Relaxed surfaces of SrLa3Ga4Al2 (Amm2)

Miller indices refer to the conventional cell with roughly a = 4.3 Å, b = 4.5 Å, c = 27.2 Å. A slab's termination, or an adsorbate's site, needn't be the most stable one. Unless it was free, the lattice is the bulk crystal's, which may come from another functional.

A (001) slab (2 Al, 4 Ga, 3 La and 1 Sr atoms), relaxed in r2SCAN with the first 4 atoms held:
10
Lattice="4.3196 0 0 0 4.549 0 0 0 26.5946" pbc="T T F"
La 2.16 0 11.358
Ga 0 2.274 12.605
Ga 2.16 2.274 13.866
La 0 0 15.076
La 0 0 7.862
Ga 2.16 2.274 8.673
Al 0 2.274 10.091
Al 2.16 2.274 16.377
Ga 0 2.274 17.698
Sr 2.16 0 18.807

A (113) slab (8 Al, 16 Ga, 12 La and 4 Sr atoms), relaxed in r2SCAN with the first 20 atoms held:
40
Lattice="6.2731 0 0 1.325 14.3636 0 0 0 25.997" pbc="T T F"
Ga 1.974 1.673 10.78
Ga 1.812 11.859 10.991
Sr 5.11 2.646 11.117
Al 6.597 7.781 11.237
La 4.948 13.003 11.387
La 3.461 8.977 11.651
Al 1.812 14.233 11.813
La 1.974 5.121 11.974
Ga 6.597 10.155 12.059
Ga 5.11 5.939 12.257
Ga 5.272 0.648 13.74
Ga 5.11 10.834 13.951
Sr 2.136 1.622 14.077
Al 3.623 6.757 14.197
La 1.974 11.978 14.347
La 6.76 7.952 14.611
Al 5.11 13.208 14.773
La 5.272 4.096 14.934
Ga 3.623 9.131 15.019
Ga 2.136 4.915 15.217
Sr 1.943 3.668 7.997
Ga 5.14 2.724 8.056
Ga 5.108 12.765 8.255
Al 3.476 8.729 8.406
La 1.717 14.053 8.502
La 6.49 9.978 8.736
Al 3.542 0.864 8.782
La 5.021 6.077 9.016
Ga 3.37 11.154 9.109
Ga 1.931 6.934 9.37
Ga 3.618 14.058 16.758
Ga 2.106 9.776 16.915
Sr 5.4 0.596 17.188
Al 0.603 5.743 17.177
La 5.277 10.956 17.255
La 3.775 6.879 17.523
Al 2.142 12.191 17.581
La 2.25 3.092 17.828
Ga 6.667 8.178 17.778
Ga 5.259 3.88 17.945

A (010) slab (10 Al, 20 Ga, 15 La and 5 Sr atoms), relaxed in r2SCAN:
50
Lattice="4.3196 0 0 0 27.1467 0 0 0 24.738" pbc="T T F"
Sr 2.16 21.536 7.73
La 0 5.503 7.929
La 2.16 1.969 8.052
Al 2.16 10.26 8.09
Al 0 16.847 8.117
La 0 25.406 8.053
Ga 2.16 12.921 8.165
Ga 0 14.234 8.172
Ga 0 8.886 8.258
Ga 2.16 18.216 8.333
Ga 0 22.662 9.881
Ga 2.16 4.589 10.025
Al 2.16 24.047 9.978
Ga 0 0.679 10.079
Al 0 3.197 10.108
La 0 11.705 10.057
La 2.16 15.486 10.089
Ga 2.16 26.559 10.133
Sr 2.16 7.905 10.245
La 0 19.22 10.164
La 2.16 1.951 12.369
La 0 5.462 12.369
Ga 0 9.097 12.369
Al 2.16 10.472 12.369
Ga 2.16 12.98 12.369
Ga 0 14.242 12.369
Al 0 16.783 12.369
Ga 2.16 18.165 12.369
Sr 2.16 21.768 12.369
La 0 25.278 12.369
Sr 2.16 7.905 14.493
Al 0 3.197 14.63
La 2.16 15.486 14.649
La 0 19.22 14.574
Ga 2.16 26.559 14.605
Ga 0 0.679 14.659
Ga 2.16 4.589 14.713
La 0 11.705 14.681
Al 2.16 24.047 14.76
Ga 0 22.662 14.857
Ga 2.16 18.216 16.405
Ga 0 8.886 16.48
Al 2.16 10.26 16.648
Ga 2.16 12.921 16.573
Ga 0 14.234 16.566
Al 0 16.847 16.621
La 2.16 1.969 16.686
La 0 25.406 16.685
La 0 5.503 16.809
Sr 2.16 21.536 17.008

A (011) slab (6 Al, 12 Ga, 9 La and 3 Sr atoms), relaxed in r2SCAN with the first 10 atoms held:
30
Lattice="4.3196 0 0 0 13.7626 0 0 0 28.4882" pbc="T T F"
Sr 2.16 9.079 12.306
Ga 2.16 5.642 12.882
Al 0 4.255 13.115
Ga 0 1.777 13.53
Ga 2.16 0.533 13.738
Al 2.16 11.819 14.154
Ga 0 10.471 14.379
La 0 6.872 14.982
La 2.16 3.383 15.567
La 0 13.478 16.182
Sr 2.16 8.187 7.881
Al 0 3.621 8.889
Ga 2.16 5.014 8.865
Ga 0 1.083 9.416
Al 2.16 11.019 9.603
Ga 2.16 13.596 9.589
Ga 0 9.634 9.753
La 0 6.268 10.532
La 2.16 2.645 11.074
La 0 12.617 11.638
Sr 2.16 9.806 16.786
Ga 2.16 6.466 17.49
Al 0 5.047 17.598
Ga 0 2.564 18.103
Ga 2.16 1.244 18.223
Ga 0 11.14 18.79
Al 2.16 12.467 18.857
La 0 7.65 19.404
La 2.16 4.151 19.842
La 0 0.448 20.367

A (013) slab (6 Al, 12 Ga, 9 La and 3 Sr atoms), relaxed in r2SCAN with the first 12 atoms held:
30
Lattice="4.3196 0 0 0 15.192 0 0 0 27.7158" pbc="T T F"
La 0 10.993 11.767
Ga 0 5.696 11.884
Ga 2.16 4.57 12.451
Sr 2.16 14.355 12.623
La 2.16 7.832 13.356
Al 2.16 2.325 13.579
Ga 0 1.104 14.193
Ga 2.16 11.241 14.188
Al 0 9.984 14.82
La 0 4.51 15.026
La 0 13.036 15.832
Ga 0 7.739 15.949
Ga 0 4.006 8.283
Sr 2.16 12.193 8.672
Ga 2.16 2.804 8.819
La 2.16 5.866 9.36
Al 2.16 0.258 9.472
Ga 0 14.131 10.009
Ga 2.16 9.26 10.408
Al 0 7.986 10.786
La 0 2.31 11.018
Sr 2.16 1.204 16.646
Ga 2.16 6.65 16.64
La 2.16 9.973 17.352
Al 2.16 4.32 17.904
Ga 0 3.05 18.247
Ga 2.16 13.379 18.387
La 0 6.419 18.835
Al 0 11.974 18.794
La 0 15.19 19.587
